Relaxed structures: amorphous Ge7W5Te88 oxide

A learned potential made each cell by melting and quenching, and DFT then relaxed it at 0 K.

A cell of the glass, with its volume free (Ge2O68Te29W2), relaxed in r2SCAN+rVV10:
101
Lattice="11.6711 0 0 0 11.6711 0 0 0 11.6711" pbc="T T T"
O 0.332 6.588 0.284
Te 9.227 7.513 0.473
Te 6.046 9.626 0.459
O 8.979 1.422 0.75
O 5.868 5.848 0.722
O 5.004 11.372 0.693
O 0.191 0.889 1.016
O 11.625 3.644 0.981
O 7.754 3.748 1.12
O 2.961 6.57 1.14
Te 2.843 8.425 1.174
Te 9.468 10.94 1.236
Te 7.227 1.913 1.367
O 7.585 10.948 1.377
Te 1.301 5.299 1.529
O 9.703 8.901 1.698
Te 1.989 0.486 1.827
O 2.92 4.012 1.782
O 8.522 6.306 1.765
Te 6.847 5.236 2.095
Te 11.111 2.361 2.241
O 3.659 1.411 2.391
O 5.495 3.436 2.649
O 4.101 8.677 2.646
O 1.274 7.743 2.822
O 10 11.412 2.909
O 1.219 1.939 2.98
O 7.874 1.966 3.204
Te 3.748 3.125 3.216
O 11.273 4.06 3.512
O 6.814 7.899 3.462
Te 0.038 8.631 3.871
O 10.488 6.991 4.11
W 5.168 8.116 4.084
O 1.544 10.212 4.173
O 1.622 5.485 4.497
Ge 7.219 1.471 4.737
O 4.595 6.561 4.696
O 5.486 1.422 4.902
Te 8.761 7.097 5.029
O 7.884 11.541 5.047
W 0.217 4.439 5.169
O 8.967 8.999 5.222
O 3.134 0.461 5.334
O 10.169 1.604 5.312
O 5.169 9.378 5.3
Te 10.628 11.478 5.3
O 0.626 8.192 5.634
O 0.977 2.976 5.676
Ge 1.992 10.81 5.737
O 7.712 2.683 5.938
O 10.098 4.276 5.919
Te 2.036 6.752 6.093
O 6.974 7.364 6.351
O 0.527 11.603 6.408
Te 7.859 10.223 6.489
Te 4.464 0.951 6.594
O 0.549 5.691 6.698
O 9.581 6.778 6.727
O 4.12 2.793 6.75
Te 9.344 2.859 6.91
O 3.066 5.07 6.935
O 2.858 9.838 6.93
O 9.623 10.937 6.9
Te 4.91 4.942 7.193
O 8.217 4.285 7.811
O 4.791 6.827 7.8
O 2.804 0.962 7.955
Te 2.042 2.686 8.023
O 1.684 7.618 7.988
O 7.258 11.607 8.01
Te 6.451 7.772 8.102
Te 10.23 7.98 8.095
O 8.56 8.869 8.213
O 0.309 1.985 8.667
Te 2.737 8.994 8.714
O 5.03 4.267 8.978
O 7.168 6.331 9.043
O 1.324 10.267 9.035
O 9.882 6.517 9.299
O 9.042 1.67 9.378
O 10.364 3.944 9.431
Te 8.667 4.991 9.499
O 3.018 5.893 9.653
O 2.804 2.983 9.775
Te 7.856 11.617 9.806
O 10.857 11.632 9.948
O 10.65 8.92 10.122
Te 10.75 2.077 10.151
Te 1.167 6.281 10.18
O 6.277 10.195 10.334
O 6.626 1.189 10.463
O 1.822 8.127 10.477
Te 3.881 4.394 10.626
Te 0.212 10.231 10.615
Te 4.441 0.784 10.878
O 1.789 4.738 11.378
O 4.71 2.494 11.544
O 7.729 8.37 11.457
O 4.266 8.741 11.557
O 2.563 0.672 11.653

A cell of the glass, with its volume free (Ge3O67Te29W), relaxed in r2SCAN+rVV10:
100
Lattice="11.5598 0 0 0 11.5598 0 0 0 11.5598" pbc="T T T"
O 2.177 1.813 0.067
O 1.248 4.275 0.055
Te 5.142 7.301 0.09
O 10.737 10.467 0.287
O 3.501 10.695 0.271
Te 8.391 8.368 0.373
Ge 2.529 9.24 0.508
O 5.97 9.151 0.553
O 4.396 5.319 0.727
Te 0.674 2.331 1.073
O 3.64 8.05 1.151
O 5.981 0.154 1.338
O 9.502 5.891 1.371
O 6.793 4.201 1.552
Te 6.641 1.985 1.806
O 1.402 9.505 1.816
O 5.968 6.917 1.858
Ge 0.018 10.589 1.864
O 8.766 0.228 2.047
O 4.753 2.594 1.954
O 0.577 0.672 2.103
Te 5.454 10.11 2.134
Te 5.353 5.142 2.343
O 2.088 2.92 2.571
Te 9.032 4.66 2.674
O 7.163 9.615 2.888
O 10.609 9.998 3.15
Te 1.17 5.4 3.287
O 3.599 0.511 3.533
Te 3.608 2.329 3.54
O 2.972 6.028 3.553
O 7.663 5.692 3.659
O 0.466 7.168 3.692
Te 8.539 10.938 3.686
O 10.517 4.756 3.81
O 9.393 7.596 3.988
O 6.832 0.305 4.204
O 6.236 2.926 4.485
O 4.024 8.399 4.478
O 9.038 1.365 4.572
Te 7.711 7.319 4.775
O 1.267 4.469 4.901
Te 11.061 8.248 4.932
Te 2.643 10.059 4.974
Te 7.304 1.808 5.48
Te 3.388 6.946 5.484
Te 10.376 2.685 5.628
O 5.151 5.989 5.651
O 1.698 8.537 5.672
O 8.652 3.432 5.838
O 8.486 9.088 5.976
O 1.25 11.136 5.971
O 8.132 6.249 6.299
O 10.882 6.94 6.293
O 3.885 10.5 6.363
O 3.773 3.753 6.649
O 1.515 2.684 6.772
O 10.949 4.119 7.005
Te 1.278 4.56 6.979
O 10.11 1.439 7.095
O 4.053 8.006 7.076
Te 3.376 1.892 7.179
Te 5.418 4.753 7.196
O 10.711 9.73 7.395
Ge 0.693 10.613 7.571
Te 9.472 6.213 7.703
Te 8.797 9.665 7.724
O 5.278 2.001 7.832
O 6.199 9.516 7.966
W 4.455 9.551 8.007
O 1.937 9.627 8.302
O 8.859 7.914 8.428
O 4.452 5.598 8.475
O 0.611 0.448 8.621
O 7.872 5.329 8.641
O 4.254 11.249 8.857
Te 10.77 1.815 8.963
O 2.847 2.072 8.961
O 1.443 4.374 8.98
Te 2.068 7.676 9.189
O 9.705 0.233 9.387
O 8.79 2.729 9.382
O 0.179 6.907 9.383
Te 6.101 1.62 9.609
O 6.234 3.52 9.604
O 3.921 8.662 9.579
Te 8.078 4.264 10.213
O 10.102 5.009 10.215
Te 2.961 0.436 10.307
Te 2.704 4.416 10.419
O 2.658 6.328 10.579
O 4.564 1.446 10.763
O 1.499 8.653 10.761
O 8.373 9.924 10.77
O 7.269 7.219 10.994
O 9.931 7.797 10.96
Te 11.113 6.304 11.119
O 10.958 1.544 11.186
Te 9.329 0.097 11.324
O 7.048 2.061 11.546

A cell of the glass, with its volume free (Ge2O68Te29W2), relaxed in r2SCAN+rVV10:
101
Lattice="11.6981 0 0 0 11.6981 0 0 0 11.6981" pbc="T T T"
O 5.06 7.226 0.149
Te 8.119 9.056 0.068
O 11.225 0.886 0.415
O 7.241 0.611 0.504
Ge 11.142 7.626 0.499
O 5.379 10.053 0.775
O 1.77 10.881 0.797
O 9.775 8.662 0.886
Te 5.607 3.038 1.047
O 6.236 5.019 0.997
O 4.739 1.127 1.248
O 7.514 7.45 1.354
O 3.885 3.721 1.466
W 6.019 11.533 1.517
Te 0.809 0.486 1.716
O 0.437 3.622 1.653
O 9.65 5.13 1.76
Te 5.863 6.666 1.83
O 2.783 6.495 2.015
O 0.075 7.164 2.081
O 7.71 10.589 2.379
Te 1.919 7.961 2.671
O 11.357 11.092 2.752
Te 10.988 4.991 3.006
Te 2.825 4.096 3.14
O 5.79 0.012 3.423
O 3.876 8.58 3.396
Te 8.364 2.971 3.565
O 3.33 2.313 3.665
O 6.093 3.075 3.741
O 7.097 5.802 3.7
O 8.582 1.107 3.92
O 10.307 3.317 3.851
O 4.252 5.039 4.034
Te 7.603 11.022 4.202
Te 8.304 7.123 4.32
O 9.868 6.052 4.435
O 6.437 8.983 4.355
O 9.477 10.063 4.401
O 1.58 7.203 4.461
O 0.538 9.542 4.57
O 1.431 4.08 4.806
Te 11.035 11.036 4.773
Te 4.685 9.38 4.856
Te 5.73 4.31 5.102
O 8.023 3.51 5.336
Te 3.635 1.465 5.45
O 1.761 1.482 5.67
Te 0.67 8.07 5.932
O 4.437 3.1 6.02
Te 0.499 3.074 6.066
O 7.724 6.827 6.115
O 4.471 7.88 6.1
O 2.141 9.158 6.615
O 9.101 0.119 6.725
O 11.194 10.227 6.726
O 11.459 4.845 6.813
O 1.812 6.659 7.122
O 6.278 0.057 7.306
Te 9.095 4.524 7.336
Te 7.881 1.361 7.367
O 1.685 3.489 7.543
O 9.534 8.219 7.543
O 3.494 1.227 7.581
O 6.901 9.098 7.577
Te 3.516 8.361 7.743
O 4.399 10.093 7.653
O 9.501 2.753 7.826
O 7.252 4.489 7.884
Te 7.863 7.539 8.033
Te 10.013 10.208 8.207
Te 1.164 5.242 8.266
O 5.563 2.747 8.528
O 3.106 5.076 8.787
Te 5.984 10.506 8.758
O 9.592 5.415 9.029
O 11.481 9.288 9.115
O 10.703 0.332 9.226
O 7.963 0.812 9.213
W 4.144 1.725 9.165
Ge 6.438 4.018 9.475
O 5.495 5.516 9.647
O 5.045 8.851 9.843
O 2.485 9.672 9.789
O 4.705 0.157 9.854
O 2.789 2.324 10.077
O 8.32 8.082 10.173
O 3.023 7.159 10.334
O 7.868 3.685 10.442
Te 0.834 10.224 10.508
Te 9.445 0.79 10.584
Te 3.726 5.381 10.565
O 5.254 3.048 10.876
O 9.25 10.632 10.877
O 10.482 3.707 10.959
Te 9.244 5.184 10.95
O 10.857 6.39 11.04
O 1.521 4.938 11.099
Te 3.849 8.674 11.27
Te 0.638 3.368 11.501
O 0.756 8.627 11.563

A cell of the glass, with its volume free (Ge2O68Te29W2), relaxed in r2SCAN+rVV10:
101
Lattice="11.5532 0 0 0 11.5532 0 0 0 11.5532" pbc="T T T"
O 3.47 0.136 0.001
O 1.703 7.294 0.031
O 10.179 1.79 0.144
O 10.852 4.479 0.122
Te 6.917 8.445 0.114
Te 5.572 4.183 0.222
Te 9.077 5.701 0.199
O 1.556 2.299 0.253
O 10.106 7.318 0.327
O 7.426 3.733 0.55
O 4.238 2.784 0.748
O 7.359 6.648 0.668
O 11.412 9.642 0.654
O 2.703 4.988 0.85
Ge 2.609 3.285 1.251
O 4.598 9.798 1.4
Te 5.396 0.087 1.585
Te 10.848 1.196 1.782
Te 2.092 6.653 1.779
O 9.303 0.153 1.873
O 8.974 9.157 1.934
O 3.944 7.136 2.026
Te 10.679 8.411 1.959
O 5.479 4.626 2.128
O 9.197 5.36 2.067
O 1.978 8.675 2.256
O 6.823 10.696 2.397
O 6.347 1.883 2.555
O 10.132 2.622 2.769
O 1.847 2.92 2.827
Te 3.981 8.854 2.985
Ge 8.473 10.597 3.059
O 4.346 0.131 3.247
Te 10.618 4.629 3.217
O 5.893 8.226 3.342
O 10.994 9.932 3.426
Te 6.08 3.477 3.518
O 4.373 2.905 4.132
Te 1.055 10.722 4.114
O 8.31 0.348 4.299
O 10.479 6.309 4.29
O 9.151 4.217 4.414
O 2.565 5.043 4.371
O 8.277 9.374 4.419
O 7.809 6.744 4.465
O 5.272 5.733 4.601
O 0.226 0.718 4.658
Te 2.264 3.209 4.698
O 3.039 7.505 4.692
Te 5.209 0.53 4.981
Te 6.798 8.399 5.004
O 0.372 3.728 5.142
Te 9.371 1.459 5.396
O 5.586 10.27 5.382
W 3.863 6.119 5.507
Te 8.937 5.781 5.598
O 1.099 9.782 5.756
O 3.557 0.374 5.906
Te 0.584 7.734 5.976
O 7.652 1.974 6.101
O 7.305 4.748 6.197
O 3.414 4.573 6.646
O 9.577 11.539 6.649
O 0.405 5.836 6.815
O 9.959 3.198 6.907
O 4.533 7.049 6.923
O 5.415 2.823 7.036
O 10.699 8.345 7.003
W 11.52 4.055 7.149
O 1.9 7.82 7.371
O 8.081 7.798 7.374
Te 7.197 3.351 7.488
Te 3.825 10.426 7.452
O 1.255 2.987 7.652
O 5.224 0.111 8.019
Te 10.895 11.129 8.014
Te 4.168 3.913 8.284
O 5.307 9.231 8.441
O 5.825 4.759 8.549
Te 9.375 8.013 8.651
Te 6.846 10.842 8.81
O 2.676 11.116 8.756
O 10.949 4.613 8.877
O 9.576 9.95 8.876
O 10.567 1.057 8.985
Te 5.064 7.354 8.989
O 7.53 1.115 9.083
O 3.472 5.683 9.114
Te 1.756 7.027 9.187
O 3.3 8.12 9.429
O 0.81 8.78 9.708
O 8.957 3.175 9.981
O 7.818 8.233 9.97
Te 2.42 0.997 10.342
Te 10.908 3.145 10.321
O 5.975 2.666 10.437
O 6.484 10.675 10.62
O 0.931 11.386 10.71
Te 7.719 1.956 10.886
O 5.29 7.831 10.963
Te 1.572 9.536 11.304

A cell of the glass, with its volume free (Ge3O67Te29W), relaxed in r2SCAN+rVV10:
100
Lattice="11.6037 0 0 0 11.6037 0 0 0 11.6037" pbc="T T T"
Te 8.215 1.65 0.108
Te 2.309 4.593 0.09
O 7.338 5.378 0.221
O 5.877 10.567 0.469
O 3.761 6.78 0.718
O 10.892 5.982 0.946
O 6.678 8.108 0.952
W 7.456 9.842 1.049
O 8.204 0.114 1.259
O 3.375 3.711 1.293
O 1.454 10.416 1.278
Te 10.455 4.16 1.698
Te 7.399 6.467 1.691
Te 11.562 7.651 1.676
O 5.49 1.482 1.809
O 9.887 1.925 1.779
O 0.604 3.709 1.94
Te 4.749 11.331 2.115
Te 1.026 0.225 2.389
O 1.519 7.017 2.43
O 8.628 9.227 2.447
O 5.7 6.109 2.458
Te 3.907 7.02 2.613
O 4.246 8.807 2.575
Te 6.338 3.243 2.886
O 6.38 10.584 2.867
O 10.94 11.199 2.985
Te 9.349 0.923 3.314
O 10.566 7.518 3.273
O 7.582 2.007 3.553
O 7.592 4.679 3.695
Te 2.098 3.994 3.818
O 2.268 2.132 3.892
O 1.982 11.165 3.944
O 4.657 0.073 4.086
O 10.623 2.131 4.169
O 5 3.195 4.177
Te 9.122 8.825 4.275
O 7.945 7.363 4.475
Ge 6.181 10.774 4.737
O 0.563 4.07 4.952
O 7.887 10.206 4.957
O 2.569 8.085 5.249
Te 2.837 0.69 5.312
O 3.113 4.648 5.335
O 5.662 5.635 5.288
O 9.602 4.488 5.414
O 5.346 9.362 5.398
Te 7.58 5.458 5.454
Te 1.194 6.851 5.473
Ge 4.815 4.145 5.846
O 6.372 0.553 5.94
Te 10.643 3.05 5.858
O 8.903 1.784 6.123
O 11.396 8.067 6.111
O 1.058 0.871 6.235
O 6.718 3.518 6.199
O 3.037 10.599 6.487
O 4.211 2.64 6.718
Te 3.95 8.95 6.737
Te 7.259 1.82 6.998
O 1.367 6.198 7.222
O 5.894 7.266 7.539
O 4.518 4.905 7.701
O 9.664 6.374 7.671
Ge 10.701 7.809 7.712
Te 0.787 11.104 7.676
Te 7.016 9.136 7.844
O 9.755 9.254 7.891
O 10.591 0.281 8.039
O 5.341 9.953 8.047
O 2.151 8.696 8.106
Te 3.48 3.459 8.365
O 7.863 10.86 8.648
O 1.951 0.724 8.688
O 7.468 5.347 8.707
O 9.442 3.674 8.894
Te 1.825 7.16 9.1
O 4.866 2.441 9.203
O 11.567 7.632 9.227
Te 5.936 6.532 9.264
Te 9.256 5.498 9.357
Te 9.653 10.722 9.35
O 0.018 4.909 9.45
O 7.143 8.105 9.54
O 0.502 10.576 9.724
O 4.269 7.855 9.776
Te 11.295 3.135 9.861
O 3.194 10.347 10.214
O 3.599 4.477 10.267
O 9.37 1.004 10.401
Te 1.903 0.027 10.567
O 6.603 1.232 10.708
O 1.385 3.031 10.91
O 1.849 8.097 10.938
Te 5.051 2.391 11.171
O 3.749 1.108 11.314
Te 3.621 8.677 11.341
O 8.463 9.64 11.262
O 10.212 3.621 11.458

A cell of the glass, with its volume free (Ge2O68Te29W2), relaxed in r2SCAN+rVV10:
101
Lattice="11.667 0 0 0 11.667 0 0 0 11.667" pbc="T T T"
O 7.003 1.048 0.017
O 8.888 3.179 0.142
O 6.555 6.146 0.221
Te 2.743 9.033 0.404
O 1.728 4.851 0.507
Te 10.067 4.939 0.564
O 2.889 7.154 0.73
O 2.065 0.871 0.913
O 11.097 6.782 0.926
O 10.936 0.973 1.021
Te 8.714 1.922 1.537
Te 5.276 2.666 1.641
O 9.972 9.327 1.632
O 1.235 8.742 1.728
O 3.848 9.679 1.748
O 4.813 4.42 1.797
O 8.849 5.571 1.845
Te 6.185 9.186 1.857
Te 0.864 6.902 2.141
O 7.616 7.893 2.146
O 7.115 2.869 2.232
Te 6.879 6.065 2.173
O 5.224 7.403 2.303
O 7.697 10.484 2.379
O 9.864 3.054 2.624
Te 0.288 2.773 2.975
O 4.75 1.983 3.341
Te 9.13 9.648 3.343
O 10.777 10.715 3.443
Te 3.16 0.71 3.577
O 11.352 7.497 3.601
O 5.634 9.451 3.724
O 2.106 2.254 3.837
O 0.173 4.435 3.809
Te 4.153 8.18 4.006
O 11.175 1.633 4.333
O 7.631 6.593 4.342
O 1.527 11.242 4.275
O 8.651 11.359 4.653
Te 9.991 5.134 4.815
Te 11.513 11.552 4.994
O 1.924 6.657 5.118
O 4.98 7 5.18
O 3.889 0.551 5.323
O 6.064 4.466 5.371
Te 0.491 7.879 5.432
O 3.602 9.408 5.533
O 3.081 4.278 5.769
Te 6.804 6.096 5.931
O 10.984 6.391 5.92
O 10.542 3.683 5.968
O 10.312 8.97 6.2
O 8.635 5.257 6.315
Te 7.764 11.534 6.276
Te 4.796 3.316 6.553
O 7.629 9.719 6.716
Te 4.165 10.783 6.696
Te 2.943 5.84 6.802
O 9.448 0.216 7.11
O 2.424 11.084 7.334
O 1.17 7.923 7.544
Te 9.13 8.373 7.495
O 6.514 2.994 7.672
O 4.544 4.799 7.722
Te 10.25 4.188 7.817
O 1.351 5.367 7.762
O 3.869 2.009 8.028
O 11.596 10.926 8.146
O 4.633 9.308 8.187
O 0.048 2.989 8.281
O 9.036 2.909 8.363
O 10.477 7.242 8.578
O 9.406 9.685 8.873
O 7.742 0.21 9.024
W 0.618 6.942 9.016
Te 9.754 11.613 9.037
Te 1.508 10.664 9.084
Te 4.871 7.784 9.228
O 7.157 5.275 9.26
Te 7.153 3.356 9.398
O 6.787 7.803 9.4
Ge 0.923 3.714 9.64
O 5.155 0.339 9.73
O 1.732 0.797 9.702
O 2.659 3.777 9.817
O 2.515 6.524 9.774
Te 3.931 2.001 9.884
O 0.105 5.271 9.934
O 5.282 3.337 10.189
O 0.714 8.194 10.244
Ge 7.631 6.58 10.545
Te 6.719 11.276 10.561
O 9.224 5.688 10.723
O 0.334 2.643 10.941
O 4.558 8.661 10.862
O 0.272 10.875 10.884
O 9.099 10.807 11.075
Te 3.182 5.475 11.264
O 8.326 8.145 11.273
Te 9.934 9.108 11.433
W 0.641 0.908 11.567
